Relaxed point defects in SrGaPO (R3m)

Each is one defect in a periodic cell, named by the atoms that it adds and removes. Nearby atoms may have rearranged, and its site needn't be the most stable one. Unless it was free, the lattice is the bulk crystal's, which may come from another functional.

One P vacancy (Ga12O12P11Sr12, charge +3), relaxed in r2SCAN+rVV10:
47
Lattice="-7.8043 2.2529 -5.963 -1.9511 -7.8852 -5.963 -9.7554 1.1265 5.963" pbc="T T T"
O -9.764 -3.385 -9.263
Sr -9.739 -5.625 -8.359
P -3.955 -4.507 -5.989
P -9.75 -1.171 -6.001
P -5.881 -1.169 -5.987
P -15.559 -4.479 -5.949
P -11.686 -4.512 -5.918
P -7.812 -4.51 -5.938
P -13.677 -1.136 -5.945
Ga -11.742 -2.261 -5.092
Ga -13.598 -5.651 -5.048
Ga -9.748 -5.628 -5.047
Ga -5.892 -5.632 -5.048
Ga -7.826 -2.284 -5.049
Ga -15.586 -2.243 -5.036
Ga -10.23 0.853 -5.035
O -3.966 -2.291 -3.26
O -9.72 1.145 -3.329
O -5.855 1.118 -3.295
O -5.865 -5.655 -3.213
O -13.641 -5.638 -3.192
O -9.779 -5.647 -3.187
O -7.829 -2.254 -3.214
O -15.597 -2.246 -3.196
O -11.66 -2.193 -3.249
O -13.584 1.139 -3.248
Sr -11.695 -4.422 -2.473
Sr -15.592 -4.484 -2.382
Sr -7.812 -4.512 -2.409
Sr -3.948 -4.525 -2.372
Sr -5.892 -1.161 -2.371
Sr -17.534 -1.126 -2.382
Sr -13.625 -1.107 -2.431
Sr -9.727 -1.107 -2.353
Sr -11.673 2.265 -2.353
P -9.706 -3.354 0.016
P -7.802 0.021 0.044
P -3.94 0.03 -0.037
P -11.712 -0.003 0.051
Ga -13.66 -1.126 0.858
Ga -9.744 -1.069 0.915
Ga -5.88 -1.149 0.872
Ga -11.71 -3.938 0.951
Ga -15.112 1.966 0.955
O -9.752 -1.11 2.772
Sr -11.782 -0.043 3.482
Sr -7.728 -0.032 3.494

One P vacancy (Ga12O12P11Sr12, charge -3), relaxed in r2SCAN+rVV10:
47
Lattice="-7.8043 2.2529 -5.963 -1.9511 -7.8852 -5.963 -9.7554 1.1265 5.963" pbc="T T T"
O -9.725 -3.505 -9.208
Sr -9.769 -5.641 -8.192
P -9.792 -1.176 -5.956
P -13.606 -1.095 -5.954
P -11.695 -4.555 -5.878
P -3.854 -4.55 -5.908
P -15.533 -4.497 -5.935
P -7.804 -4.501 -5.886
P -5.864 -1.062 -5.913
Ga -13.648 -5.642 -5.066
Ga -5.825 -5.646 -5.143
Ga -11.685 -2.274 -5.112
Ga -15.567 -2.235 -5.147
Ga -7.802 -2.214 -5.142
Ga -9.396 1.338 -5.141
Ga -9.74 -5.625 -4.997
O -5.838 -5.644 -3.255
O -15.588 -2.243 -3.265
O -7.807 -2.233 -3.254
O -13.615 -5.672 -3.177
O -11.725 -2.264 -3.23
O -3.905 -2.255 -3.247
O -13.677 1.112 -3.229
O -9.701 1.158 -3.222
O -5.947 1.217 -3.246
O -9.762 -5.637 -3.124
Sr -15.633 -4.514 -2.485
Sr -3.84 -4.54 -2.504
Sr -17.578 -1.146 -2.486
Sr -9.753 -1.104 -2.451
Sr -5.852 -1.054 -2.507
Sr -11.688 2.243 -2.453
Sr -7.756 -4.478 -2.401
Sr -13.677 -1.142 -2.36
Sr -11.708 -4.461 -2.268
Sr -2.003 -1.159 -2.286
P -9.703 -3.322 0.026
P -11.735 -0.015 0.04
P -3.966 -0.005 0.001
P -7.844 0.03 0.086
Ga -11.652 -5.045 0.809
Ga -13.751 -1.181 0.831
Ga -16.042 2.568 0.807
Ga -9.765 -1.116 0.896
Ga -5.862 -1.096 0.852
O -9.769 -1.074 2.785
Sr -7.766 -0.025 3.69

One P vacancy (Ga12O12P11Sr12, charge +1), relaxed in r2SCAN+rVV10:
47
Lattice="-7.8043 2.2529 -5.963 -1.9511 -7.8852 -5.963 -9.7554 1.1265 5.963" pbc="T T T"
O -9.773 -3.385 -9.212
Sr -9.728 -5.616 -8.313
Sr -5.862 -5.646 -8.347
Sr -7.805 -2.259 -8.337
P -3.943 -4.505 -5.964
P -5.877 -1.157 -5.961
P -15.645 -4.496 -5.947
P -11.725 -4.484 -5.913
P -7.817 -4.517 -5.905
P -13.667 -1.136 -5.937
P -9.743 -1.092 -5.948
Ga -13.678 -5.651 -5.075
Ga -5.879 -5.672 -5.077
Ga -9.783 -5.649 -5.063
Ga -15.607 -2.259 -5.065
Ga -7.843 -2.26 -5.077
Ga -11.691 -2.214 -5.084
Ga -9.533 1.231 -5.125
O -9.667 1.172 -3.261
O -9.8 -5.658 -3.199
O -13.669 -5.647 -3.215
O -5.859 -5.646 -3.222
O -15.621 -2.266 -3.213
O -7.815 -2.26 -3.221
O -3.933 -2.275 -3.239
O -11.688 -2.219 -3.228
O -13.619 1.122 -3.229
O -5.879 1.112 -3.247
Sr -11.727 -4.459 -2.451
Sr -7.819 -4.521 -2.427
Sr -3.933 -4.515 -2.376
Sr -1.996 -1.156 -2.406
Sr -13.655 -1.126 -2.421
Sr -9.737 -1.077 -2.433
Sr -5.873 -1.149 -2.382
Sr -11.653 2.236 -2.433
P -9.748 -3.404 0.009
P -11.724 -0.01 0.029
P -7.792 -0.026 0.047
P -3.85 -0.019 0.019
Ga -11.73 -4.263 0.909
Ga -13.672 -1.124 0.874
Ga -9.777 -1.12 0.891
Ga -5.811 -1.14 0.878
Ga -15.51 2.152 0.895
O -9.77 -1.135 2.751
Sr -7.773 -0.042 3.517

One P vacancy (Ga12O12P11Sr12, charge -1), relaxed in r2SCAN+rVV10:
47
Lattice="-7.8043 2.2529 -5.963 -1.9511 -7.8852 -5.963 -9.7554 1.1265 5.963" pbc="T T T"
O -9.814 -3.451 -9.194
Sr -9.704 -5.601 -8.17
P -15.715 -4.54 -5.914
P -7.846 -4.53 -5.872
P -3.941 -4.465 -5.945
P -11.717 -4.449 -5.887
P -5.837 -1.181 -5.947
P -13.645 -1.12 -5.944
P -9.679 -1 -5.926
Ga -2.214 -5.959 -5.106
Ga -13.718 -5.604 -5.089
Ga -5.856 -5.621 -5.114
Ga -15.648 -2.277 -5.118
Ga -7.795 -2.259 -5.113
Ga -11.647 -2.165 -5.1
Ga -6.269 1.064 -5.111
Ga -9.236 1.432 -5.099
Ga -9.811 -5.664 -5.01
O -15.614 -2.258 -3.252
O -9.588 1.223 -3.26
O -13.65 -5.62 -3.215
O -5.861 -5.62 -3.238
O -7.797 -2.266 -3.237
O -11.668 -2.183 -3.235
O -3.875 -2.238 -3.245
O -13.577 1.122 -3.236
O -5.948 1.115 -3.235
O -9.832 -5.678 -3.146
Sr -15.661 -4.53 -2.46
Sr -17.604 -1.161 -2.458
Sr -9.7 -1.049 -2.454
Sr -11.613 2.262 -2.455
Sr -7.829 -4.521 -2.404
Sr -3.903 -4.495 -2.43
Sr -11.737 -4.412 -2.369
Sr -13.669 -1.134 -2.397
Sr -5.844 -1.131 -2.434
P -9.838 -3.458 0.048
P -11.681 0.012 0.032
P -3.758 0.003 0.034
P -7.76 -0.038 0.074
Ga -13.663 -1.13 0.845
Ga -9.758 -1.196 0.874
Ga -5.749 -1.122 0.862
O -9.739 -1.129 2.747
Sr -11.712 -0.004 3.538
Sr -7.737 -0.075 3.593

One P vacancy (Ga12O12P11Sr12, charge +2, atomic moments summing to 0.4 μB), loosely relaxed in r2SCAN+rVV10:
47
Lattice="-7.8043 2.2529 -5.963 -1.9511 -7.8852 -5.963 -9.7554 1.1265 5.963" pbc="T T T"
O -9.77 -3.38 -9.243
Sr -9.737 -5.623 -8.367
P -15.586 -4.491 -5.962
P -3.946 -4.511 -5.968
P -5.881 -1.164 -5.969
P -9.753 -1.142 -5.976
P -11.703 -4.511 -5.93
P -7.816 -4.511 -5.93
P -13.673 -1.135 -5.914
Ga -5.893 -5.652 -5.058
Ga -13.623 -5.647 -5.061
Ga -9.76 -5.636 -5.059
Ga -11.712 -2.258 -5.08
Ga -7.844 -2.275 -5.059
Ga -9.875 1.053 -5.112
Ga -15.605 -2.252 -5.046
O -5.859 1.111 -3.278
O -9.705 1.153 -3.288
O -13.656 -5.641 -3.204
O -9.783 -5.648 -3.197
O -5.86 -5.647 -3.213
O -15.61 -2.256 -3.201
O -7.82 -2.255 -3.214
O -3.951 -2.281 -3.244
O -11.683 -2.224 -3.231
O -13.621 1.133 -3.229
Sr -11.709 -4.455 -2.452
Sr -15.603 -4.5 -2.379
Sr -7.815 -4.514 -2.421
Sr -3.939 -4.517 -2.365
Sr -5.882 -1.155 -2.364
Sr -2.007 -1.159 -2.433
Sr -17.55 -1.128 -2.38
Sr -13.638 -1.115 -2.423
Sr -9.743 -1.098 -2.402
Sr -11.674 2.247 -2.402
P -9.729 -3.366 0
P -11.721 -0.004 0.036
P -7.809 0.003 0.034
P -3.911 0.01 -0.011
Ga -11.713 -4.077 0.925
Ga -13.666 -1.129 0.873
Ga -9.757 -1.085 0.904
Ga -5.858 -1.127 0.885
Ga -15.241 2.028 0.927
O -9.762 -1.122 2.761
Sr -7.763 -0.027 3.512

One P vacancy (Ga12O12P11Sr12, charge -2, atomic moments summing to 0.6 μB), relaxed in r2SCAN+rVV10:
47
Lattice="-7.8043 2.2529 -5.963 -1.9511 -7.8852 -5.963 -9.7554 1.1265 5.963" pbc="T T T"
O -9.763 -3.48 -9.204
Sr -9.748 -5.627 -8.202
P -13.619 -1.107 -5.952
P -15.6 -4.509 -5.926
P -11.699 -4.501 -5.888
P -7.821 -4.515 -5.89
P -3.885 -4.51 -5.922
P -9.74 -1.112 -5.942
P -5.844 -1.111 -5.924
Ga -13.671 -5.618 -5.076
Ga -5.831 -5.62 -5.129
Ga -15.598 -2.247 -5.132
Ga -11.674 -2.227 -5.098
Ga -7.779 -2.24 -5.129
Ga -9.442 1.317 -5.124
Ga -9.769 -5.639 -5.007
O -15.591 -2.245 -3.258
O -13.625 -5.642 -3.194
O -5.847 -5.633 -3.247
O -11.699 -2.229 -3.225
O -7.799 -2.248 -3.247
O -3.883 -2.244 -3.239
O -13.633 1.117 -3.229
O -9.676 1.173 -3.243
O -5.947 1.174 -3.247
O -9.787 -5.652 -3.139
Sr -15.646 -4.515 -2.482
Sr -3.865 -4.52 -2.476
Sr -17.584 -1.155 -2.48
Sr -5.844 -1.085 -2.482
Sr -7.785 -4.495 -2.401
Sr -13.672 -1.136 -2.363
Sr -9.728 -1.093 -2.434
Sr -1.971 -1.14 -2.359
Sr -11.666 2.257 -2.435
Sr -11.715 -4.443 -2.303
P -9.753 -3.373 0.037
P -11.707 -0.002 0.047
P -3.889 0.006 0.017
P -7.797 0.006 0.072
Ga -11.8 -4.955 0.823
Ga -13.713 -1.162 0.843
Ga -16.042 2.4 0.815
Ga -9.748 -1.146 0.886
Ga -5.819 -1.115 0.861
O -9.746 -1.096 2.768
Sr -7.753 -0.042 3.656

One Sr vacancy (Ga12O12P12Sr11, charge -2), loosely relaxed in r2SCAN+rVV10:
47
Lattice="-7.8043 2.2529 -5.963 -1.9511 -7.8852 -5.963 -9.7554 1.1265 5.963" pbc="T T T"
O -9.764 -3.237 -9.262
Sr -5.955 -5.611 -8.354
Sr -7.833 -2.357 -8.353
P -15.613 -4.489 -5.985
P -3.909 -4.506 -5.968
P -9.745 -1.135 -5.953
P -5.857 -1.136 -5.97
P -11.746 -4.498 -5.878
P -7.792 -4.503 -5.916
P -13.633 -1.114 -5.884
Ga -9.76 -5.632 -5.185
Ga -5.851 -5.625 -5.08
Ga -15.606 -2.252 -5.099
Ga -7.796 -2.26 -5.08
Ga -9.728 1.137 -5.071
Ga -13.696 -5.607 -5.041
Ga -11.671 -2.248 -5.042
O -9.751 -5.633 -3.283
O -5.734 1.047 -3.293
O -9.863 1.062 -3.271
O -13.707 -5.621 -3.179
O -5.832 -5.627 -3.221
O -3.964 -2.288 -3.208
O -15.578 -2.238 -3.241
O -11.648 -2.212 -3.179
O -7.788 -2.239 -3.221
O -13.593 1.155 -3.177
Sr -7.801 -4.504 -2.46
Sr -3.858 -4.572 -2.362
Sr -11.697 -4.499 -2.441
Sr -1.992 -1.151 -2.417
Sr -13.631 -1.111 -2.399
Sr -5.89 -1.054 -2.362
Sr -9.674 -1.043 -2.361
Sr -11.595 2.278 -2.36
P -9.743 -3.393 -0.018
P -3.899 0.011 0.007
P -11.696 0 0.086
P -7.808 -0.03 0.082
Ga -11.705 -4.551 0.868
Ga -9.743 -1.177 0.924
Ga -13.684 -1.141 0.895
Ga -5.83 -1.101 0.923
Ga -15.643 2.269 0.875
O -9.772 -1.181 2.785
Sr -7.797 -0.003 3.52
P -9.767 1.114 5.937

One Ga vacancy (Ga11O12P12Sr12, charge -3), loosely relaxed in r2SCAN+rVV10:
47
Lattice="-7.8043 2.2529 -5.963 -1.9511 -7.8852 -5.963 -9.7554 1.1265 5.963" pbc="T T T"
O -9.751 -3.45 -9.166
Sr -9.767 -5.64 -8.028
P -7.711 -4.453 -5.994
P -7.856 2.221 -5.952
P -15.642 -4.509 -5.918
P -11.774 -4.51 -5.927
P -9.754 -1.133 -5.943
Ga -13.669 -5.588 -5.093
Ga -5.849 -5.575 -5.14
Ga -11.729 -2.315 -5.118
Ga -7.755 -2.279 -5.141
Ga -15.581 -2.24 -5.14
Ga -9.767 1.119 -5.054
O -5.806 -5.638 -3.273
O -15.561 -2.228 -3.265
O -7.786 -2.21 -3.274
O -13.715 -5.658 -3.22
O -3.92 -2.264 -3.231
O -11.69 -2.207 -3.247
O -13.608 1.114 -3.248
O -9.736 1.136 -3.188
O -5.911 1.162 -3.201
O -9.751 -5.632 -2.76
Sr -11.672 -4.529 -2.506
Sr -7.834 -4.523 -2.529
Sr -15.626 -4.475 -2.418
Sr -3.895 -4.53 -2.39
Sr -17.54 -1.159 -2.419
Sr -13.622 -1.108 -2.414
Sr -9.724 -1.137 -2.392
Sr -5.871 -1.112 -2.389
Sr -11.698 2.283 -2.394
P -13.596 -3.385 0.022
P -9.772 -3.408 0.046
P -5.832 -3.371 -0.002
P -7.839 -0.054 0.036
P -11.707 -0.001 0.038
P -3.907 0.005 0.021
P -15.584 0.054 0.022
Ga -5.918 -1.118 0.844
Ga -11.69 -4.565 0.888
Ga -9.72 -1.157 0.87
Ga -13.653 -1.124 0.863
Ga -15.65 2.294 0.891
O -9.805 -1.165 2.743
Sr -7.804 0.038 3.46
Sr -11.715 -0.007 3.556

One Ga vacancy (Ga11O12P12Sr12, charge -2, atomic moments summing to 0.5 μB), relaxed in r2SCAN+rVV10:
47
Lattice="-7.8043 2.2529 -5.963 -1.9511 -7.8852 -5.963 -9.7554 1.1265 5.963" pbc="T T T"
O -9.763 -3.43 -9.179
Sr -9.774 -5.645 -8.127
P -7.698 -4.445 -5.995
P -13.644 -1.12 -5.954
P -7.841 2.23 -5.955
P -15.613 -4.526 -5.913
P -11.728 -4.483 -5.943
P -3.889 -4.506 -5.948
P -9.773 -1.122 -5.947
P -5.847 -1.117 -5.949
Ga -13.627 -5.602 -5.089
Ga -5.85 -5.645 -5.106
Ga -11.738 -2.296 -5.108
Ga -15.597 -2.249 -5.122
Ga -7.814 -2.244 -5.107
Ga -9.752 1.126 -5.058
O -5.822 -5.653 -3.252
O -15.587 -2.243 -3.25
O -7.807 -2.218 -3.253
O -13.682 -5.659 -3.225
O -3.917 -2.262 -3.226
O -11.699 -2.208 -3.242
O -13.612 1.109 -3.24
O -9.742 1.133 -3.197
O -5.9 1.141 -3.217
O -9.721 -5.614 -2.81
Sr -11.649 -4.527 -2.503
Sr -7.817 -4.514 -2.454
Sr -15.609 -4.507 -2.45
Sr -3.908 -4.526 -2.386
Sr -17.559 -1.129 -2.448
Sr -13.639 -1.118 -2.414
Sr -9.747 -1.132 -2.386
Sr -5.874 -1.124 -2.385
Sr -11.705 2.262 -2.385
P -11.705 -0.001 0.035
P -7.794 -0.033 0.023
P -3.905 -0.018 0.017
P -9.773 -3.375 0.051
Ga -11.713 -4.553 0.88
Ga -13.661 -1.127 0.876
Ga -9.715 -1.117 0.877
Ga -5.903 -1.133 0.858
Ga -15.651 2.267 0.879
O -9.789 -1.137 2.74
Sr -7.792 0.058 3.463
Sr -11.708 -0.002 3.561

One interstitial O atom (Ga12O13P12Sr12, charge -2), loosely relaxed in r2SCAN+rVV10:
49
Lattice="-7.8043 2.2529 -5.963 -1.9511 -7.8852 -5.963 -9.7554 1.1265 5.963" pbc="T T T"
O -9.81 -3.368 -9.205
Sr -9.775 -5.648 -8.424
Sr -5.873 -5.692 -8.328
Sr -7.863 -2.246 -8.328
P -7.88 -4.553 -6.042
P -15.612 -4.508 -5.926
P -11.729 -4.518 -5.939
P -9.739 -1.164 -5.939
P -13.687 -1.149 -5.931
P -7.813 2.245 -5.929
Ga -13.662 -5.679 -5.076
Ga -9.775 -5.644 -5.116
Ga -15.628 -2.266 -5.066
Ga -11.689 -2.238 -5.117
Ga -9.825 1.084 -5.108
Ga -5.875 -5.346 -4.961
Ga -7.565 -2.42 -4.963
Ga -4.226 -2.447 -4.956
O -5.874 -3.397 -4.087
O -9.702 -5.604 -3.252
O -13.676 1.065 -3.25
O -5.866 -5.866 -3.168
O -13.633 -5.602 -3.214
O -15.659 -2.285 -3.201
O -11.766 -2.245 -3.249
O -8.006 -2.15 -3.168
O -3.729 -2.16 -3.183
O -9.769 1.115 -3.244
O -5.867 1.068 -3.241
Sr -4.008 -4.458 -2.461
Sr -7.699 -4.449 -2.465
Sr -5.859 -1.248 -2.461
Sr -11.663 -4.486 -2.443
Sr -13.702 -1.156 -2.355
Sr -9.859 -1.092 -2.36
Sr -11.725 2.139 -2.358
P -13.612 -3.438 -0.074
P -15.632 0.063 -0.07
P -9.757 -3.385 0.036
P -7.821 -0.016 0.026
P -3.924 0.029 0.023
P -11.752 -0.031 0.061
Ga -5.827 -1.126 0.846
Ga -11.706 -4.513 0.862
Ga -9.791 -1.113 0.887
Ga -15.614 2.254 0.864
O -9.711 -1.126 2.749
Sr -7.76 0.023 3.521
Sr -11.638 0.034 3.602

One interstitial O atom (Ga12O13P12Sr12, charge -1, atomic moments summing to 0.5 μB), loosely relaxed in r2SCAN+rVV10:
49
Lattice="-7.8043 2.2529 -5.963 -1.9511 -7.8852 -5.963 -9.7554 1.1265 5.963" pbc="T T T"
O -9.808 -3.37 -9.193
Sr -9.788 -5.656 -8.423
Sr -5.882 -5.684 -8.324
Sr -7.859 -2.258 -8.323
P -7.885 -4.557 -6.028
P -15.614 -4.51 -5.92
P -11.715 -4.509 -5.942
P -13.696 -1.152 -5.932
P -9.729 -1.174 -5.943
P -7.811 2.245 -5.917
Ga -9.778 -5.647 -5.1
Ga -15.625 -2.265 -5.066
Ga -11.702 -2.227 -5.115
Ga -9.831 1.077 -5.119
Ga -13.668 -5.6 -5.048
Ga -5.887 -5.391 -4.971
Ga -7.615 -2.41 -4.973
Ga -4.43 -2.561 -4.94
O -5.913 -3.418 -4.051
O -11.766 -2.25 -3.253
O -3.697 -2.14 -3.298
O -13.68 1.067 -3.253
O -9.779 1.108 -3.26
O -5.847 -5.864 -3.173
O -13.635 -5.595 -3.199
O -9.697 -5.601 -3.243
O -15.656 -2.285 -3.204
O -8 -2.14 -3.174
O -5.868 1.068 -3.231
Sr -3.991 -4.454 -2.456
Sr -7.691 -4.445 -2.458
Sr -5.851 -1.236 -2.458
Sr -11.656 -4.488 -2.43
Sr -13.707 -1.159 -2.375
Sr -9.855 -1.097 -2.386
Sr -11.726 2.146 -2.386
P -13.598 -3.441 -0.082
P -15.632 0.076 -0.084
P -9.758 -3.385 0.043
P -7.807 -0.011 0.02
P -3.924 0.041 0.021
P -11.598 0.059 0.034
Ga -5.824 -1.14 0.848
Ga -11.7 -4.52 0.88
Ga -9.729 -1.154 0.915
Ga -15.617 2.257 0.879
O -9.707 -1.132 2.764
Sr -7.759 0.029 3.532
Sr -11.639 0.034 3.614

One interstitial P atom (Ga12O12P13Sr12, charge +1), relaxed in r2SCAN+rVV10:
49
Lattice="-7.8043 2.2529 -5.963 -1.9511 -7.8852 -5.963 -9.7554 1.1265 5.963" pbc="T T T"
O -9.778 -3.503 -9.207
Sr -9.728 -5.724 -8.355
Sr -7.856 -2.299 -8.419
P -6.04 -1.288 -6.111
P -11.661 -4.524 -5.96
P -9.843 -1.151 -5.984
P -7.85 -4.595 -5.936
P -15.414 -4.377 -5.949
P -3.909 -4.486 -5.847
P -7.184 0.424 -5.167
Ga -9.772 -5.699 -5.069
Ga -13.537 -5.62 -5.065
Ga -7.973 -2.415 -5.106
Ga -11.766 -2.261 -5.114
Ga -15.568 -2.131 -5.063
Ga -10.012 1.099 -5.106
Ga -5.889 -5.631 -5.021
O -7.842 -2.283 -3.267
O -11.723 -2.234 -3.256
O -9.812 1.151 -3.269
O -9.744 -5.682 -3.214
O -13.594 -5.601 -3.223
O -5.866 -5.618 -3.178
O -15.583 -2.192 -3.219
O -4.027 -2.215 -3.235
O -13.725 1.186 -3.202
O -5.48 1.293 -2.889
Sr -11.639 -4.476 -2.441
Sr -7.817 -4.501 -2.395
Sr -3.898 -4.502 -2.435
Sr -13.629 -1.058 -2.431
Sr -9.763 -1.105 -2.449
Sr -5.927 -1.072 -2.373
Sr -11.729 2.269 -2.399
Sr -15.326 -4.328 -2.166
P -0.288 -0.021 -0.179
P -9.778 -3.405 0.033
P -5.874 -3.305 0.012
P -11.763 0.029 0.036
P -7.91 -0.038 0.018
P -4.037 0.033 0.038
Ga -11.697 -4.541 0.883
Ga -13.704 -1.067 0.892
Ga -9.829 -1.144 0.889
Ga -5.951 -1.079 0.906
Ga -15.039 2.576 1.278
O -9.829 -1.144 2.742
Sr -11.797 0.015 3.497
Sr -7.881 -0.016 3.635

One interstitial P atom (Ga12O12P13Sr12, charge +3), loosely relaxed in r2SCAN+rVV10:
49
Lattice="-7.8043 2.2529 -5.963 -1.9511 -7.8852 -5.963 -9.7554 1.1265 5.963" pbc="T T T"
O -9.711 -3.358 -9.202
Sr -9.694 -5.597 -8.361
P -11.706 -4.576 -6.005
P -15.579 -4.523 -5.971
P -7.827 -4.523 -5.98
P -13.613 -1.102 -5.885
P -9.778 -1.092 -5.87
Ga -13.66 -5.657 -5.097
Ga -9.761 -5.636 -5.07
Ga -5.851 -5.465 -5.035
Ga -11.704 -2.482 -5.025
Ga -15.82 -2.373 -5.022
Ga -7.648 -2.345 -5.035
Ga -9.564 1.243 -5.024
O -13.644 -5.627 -3.256
O -3.92 -2.263 -3.333
O -9.763 -5.638 -3.238
O -5.887 -5.612 -3.221
O -15.632 -2.264 -3.218
O -11.707 -2.288 -3.222
O -7.802 -2.295 -3.223
O -13.688 1.144 -3.225
O -9.711 1.153 -3.218
O -5.812 1.153 -3.238
Sr -3.881 -4.523 -2.513
Sr -5.857 -1.099 -2.507
Sr -15.569 -4.514 -2.392
Sr -11.709 -4.54 -2.372
Sr -7.844 -4.531 -2.358
Sr -17.548 -1.087 -2.391
Sr -13.663 -1.129 -2.433
Sr -9.751 -1.125 -2.427
Sr -11.704 2.254 -2.423
P -3.92 -2.268 -0.392
P -11.634 -6.716 0
P -13.641 -3.41 -0.004
P -9.756 -3.344 -0.012
P -15.627 0.03 -0.004
P -11.709 -0.001 -0.035
P -7.865 0.035 -0.044
P -3.883 -0.033 0.089
Ga -13.665 -1.129 0.792
Ga -11.672 -4.478 0.886
Ga -9.779 -1.116 0.863
Ga -6.046 -1.004 0.935
Ga -15.569 2.269 0.887
O -9.744 -1.117 2.705
Sr -11.705 0.001 3.428
Sr -7.835 0.014 3.591

One interstitial P atom (Ga12O12P13Sr12, charge -1), loosely relaxed in r2SCAN+rVV10:
49
Lattice="-7.8043 2.2529 -5.963 -1.9511 -7.8852 -5.963 -9.7554 1.1265 5.963" pbc="T T T"
O -9.799 -3.506 -9.116
Sr -7.861 -2.359 -8.289
Sr -9.789 -5.721 -8.23
Sr -5.848 -5.574 -8.229
P -15.517 -4.4 -5.876
P -9.925 -1.139 -5.886
P -7.789 2.154 -5.867
P -7.987 -4.725 -5.831
P -11.728 -4.519 -5.842
P -3.821 -4.53 -5.831
P -6.191 -2.445 -5.839
Ga -15.573 -2.182 -5.069
Ga -9.86 -5.812 -4.984
Ga -13.646 -5.616 -4.984
Ga -5.871 -5.587 -5.007
Ga -8.245 -2.449 -4.976
Ga -11.837 -2.251 -5.024
Ga -9.771 1.107 -5.011
O -13.583 1.094 -3.262
O -5.874 -5.652 -3.155
O -11.815 -2.254 -3.166
O -15.617 -2.235 -3.227
O -9.79 1.092 -3.157
O -9.839 -5.72 -3.123
O -13.686 -5.618 -3.126
O -8.046 -2.305 -3.118
O -3.752 -2.299 -3.142
O -5.841 1.189 -3.114
Sr -5.879 -1.22 -2.734
Sr -7.863 -4.555 -2.367
Sr -11.727 -4.499 -2.322
Sr -3.906 -4.544 -2.348
Sr -13.735 -1.11 -2.293
Sr -9.881 -1.131 -2.266
Sr -11.718 2.238 -2.317
P -5.878 -3.344 -0.021
P -3.839 0.031 0.042
P -9.792 -3.446 0.091
P -7.767 -0.118 0.066
P -14.77 0.494 0.052
P -11.442 0.002 0.163
Ga -5.753 -1.115 0.84
Ga -11.703 -4.601 0.952
Ga -13.301 -1.161 0.979
Ga -9.621 -1.232 0.994
Ga -15.51 2.463 1.004
O -9.675 -1.23 2.858
Sr -7.731 -0.073 3.615
Sr -11.615 0.002 3.642

One interstitial P atom (Ga12O12P13Sr12, charge -3), relaxed in r2SCAN+rVV10:
49
Lattice="-7.8043 2.2529 -5.963 -1.9511 -7.8852 -5.963 -9.7554 1.1265 5.963" pbc="T T T"
O -9.703 -3.439 -9.103
Sr -9.651 -5.657 -8.165
Sr -5.834 -5.579 -8.225
P -15.535 -4.406 -6.044
P -7.142 -4.023 -5.98
P -19.393 -4.523 -5.922
P -11.714 -4.466 -5.925
P -9.754 -1.128 -5.871
P -7.926 -6.229 -5.718
Ga -13.668 -5.547 -5.114
Ga -15.504 -2.194 -5.143
Ga -10.08 -5.905 -5.008
Ga -5.541 -5.605 -5.04
Ga -11.736 -2.2 -5.05
Ga -7.742 -2.024 -5
Ga -9.547 1.118 -5.026
O -13.671 -5.539 -3.253
O -15.54 -2.249 -3.275
O -5.662 -5.583 -3.173
O -11.74 -2.231 -3.184
O -4.026 -2.129 -3.154
O -9.618 1.105 -3.158
O -13.631 1.199 -3.159
O -5.762 1.19 -3.25
O -9.929 -5.635 -3.147
O -7.763 -2.135 -3.141
Sr -7.781 -4.538 -2.705
Sr -17.498 -1.146 -2.392
Sr -13.669 -1.054 -2.368
Sr -2.017 -1.023 -2.379
Sr -11.615 2.285 -2.441
Sr -11.766 -4.454 -2.279
Sr -3.804 -4.398 -2.35
Sr -9.77 -1.131 -2.311
Sr -5.879 -0.956 -2.088
P -15.647 0.147 -0.007
P -3.444 0.096 0.03
P -9.746 -3.455 0.063
P -13.429 -3.265 0.136
P -5.827 -3.268 0.057
P -8.253 -0.243 0.107
P -11.853 0.063 0.078
Ga -10.068 -1.254 0.934
Ga -13.78 -1.009 0.938
Ga -5.839 -0.817 0.916
Ga -15.454 2.356 0.857
Ga -11.617 -4.576 0.951
O -9.924 -1.163 2.807
Sr -7.876 -0.029 3.539

One interstitial P atom (Ga12O12P13Sr12, charge +4, atomic moments summing to 0.5 μB), loosely relaxed in r2SCAN+rVV10:
49
Lattice="-7.8043 2.2529 -5.963 -1.9511 -7.8852 -5.963 -9.7554 1.1265 5.963" pbc="T T T"
O -9.698 -3.354 -9.2
Sr -9.689 -5.594 -8.36
P -11.706 -4.586 -6.014
P -15.579 -4.538 -5.987
P -7.834 -4.522 -5.999
P -13.547 -1.062 -5.917
P -9.841 -1.062 -5.901
Ga -13.657 -5.663 -5.092
Ga -9.771 -5.641 -5.067
Ga -5.848 -5.355 -5.047
Ga -11.71 -2.521 -5.008
Ga -15.929 -2.441 -5.033
Ga -7.558 -2.388 -5.045
Ga -9.529 1.26 -4.997
O -13.641 -5.622 -3.255
O -5.89 -5.63 -3.258
O -15.614 -2.257 -3.262
O -7.82 -2.288 -3.256
O -3.93 -2.269 -3.288
O -9.761 -5.636 -3.241
O -11.712 -2.293 -3.218
O -13.697 1.142 -3.218
O -9.71 1.153 -3.205
O -5.803 1.162 -3.237
Sr -3.878 -4.546 -2.51
Sr -5.876 -1.086 -2.508
Sr -15.557 -4.504 -2.404
Sr -11.707 -4.545 -2.367
Sr -7.851 -4.535 -2.368
Sr -17.531 -1.082 -2.404
Sr -13.661 -1.129 -2.421
Sr -9.761 -1.127 -2.421
Sr -11.71 2.246 -2.419
P -3.904 -2.253 -0.292
P -7.875 0.041 -0.053
P -11.629 -6.714 -0.004
P -13.632 -3.393 -0.006
P -9.765 -3.339 -0.024
P -15.606 0.027 -0.006
P -11.71 -0.003 -0.021
P -3.891 -0.104 0.062
Ga -13.652 -1.124 0.835
Ga -11.674 -4.48 0.891
Ga -9.78 -1.113 0.87
Ga -15.572 2.266 0.891
Ga -6.089 -0.993 0.956
O -9.737 -1.118 2.707
Sr -11.693 0.007 3.415
Sr -7.839 0.02 3.598
